Relaxed point defects in Fe3Pd (Fm-3m)

Each is one defect in a periodic cell, named by the atoms that it adds and removes. Nearby atoms may have rearranged, and its site needn't be the most stable one. Unless it was free, the lattice is the bulk crystal's, which may come from another functional.

One interstitial B atom (BFe48Pd16, net moment 146.3 μB), relaxed in r2SCAN with the lattice free:
65
Lattice="-6.0272 5.8819 5.8823 -6.0272 -5.882 5.8823 6.0278 -5.8819 5.8817" pbc="T T T"
Fe -2.985 0 2.949
Pd -0.033 0 2.965
Fe -1.51 -1.494 4.436
Fe 1.508 -1.48 4.393
Fe -3.029 -2.961 5.867
Pd 0.05 -2.962 5.867
Pd -3.037 0 5.867
Fe -0.002 0 5.867
Fe -1.5 -4.449 7.3
Fe -4.519 -1.474 7.346
Fe -1.51 -1.494 7.298
Fe 1.508 -1.48 7.34
Fe -4.519 1.473 7.346
Fe -7.529 -4.39 7.359
Fe -4.619 -4.357 7.392
Fe 1.598 -4.392 7.357
Fe -7.538 -1.431 7.361
Fe -7.538 1.431 7.361
Fe -7.529 4.389 7.359
Fe -4.619 4.357 7.392
Fe -3.029 -5.882 8.788
Pd 0.05 -5.882 8.787
Pd -2.985 -2.969 8.78
Fe -0.012 -2.966 8.783
Pd -9.012 -2.914 8.836
Fe -6.04 -2.917 8.832
Pd -5.977 0 8.829
Fe -2.984 0 8.784
Pd -0.033 0 8.768
Pd -9.012 2.913 8.836
Fe -6.04 2.916 8.832
Fe 1.408 -1.525 10.224
Fe 1.508 -7.356 10.269
Fe -1.51 -7.313 10.255
Fe -1.51 -4.451 10.255
Fe -7.537 -4.389 10.318
Fe -4.519 -4.403 10.275
Fe 1.508 -4.409 10.269
Fe -4.43 -1.491 10.258
Fe -1.502 -1.493 10.256
Fe -7.527 -1.434 10.315
Fe -7.527 1.433 10.315
Fe -4.43 1.49 10.258
Fe -2.984 -8.8 11.749
Pd -0.033 -8.784 11.749
Pd -3.037 -5.882 11.749
Fe -0.002 -5.882 11.749
Fe -2.984 -2.965 11.749
Pd -0.033 -2.981 11.749
Fe -9.057 -2.921 11.749
Pd -5.977 -2.92 11.749
Pd -9.441 0 11.749
B -7.49 0 11.749
Fe -5.608 0 11.749
Pd -2.92 0 11.749
Fe -0.102 0 11.749
Fe -7.537 -4.389 13.18
Fe -4.519 -4.403 13.222
Fe -4.429 -1.491 13.239
Fe -7.527 -1.434 13.183
Fe -3.029 -5.882 14.71
Pd -9.012 -2.914 14.662
Fe -6.039 -2.917 14.666
Fe -7.529 -4.39 16.139
Fe -4.619 -4.357 16.106
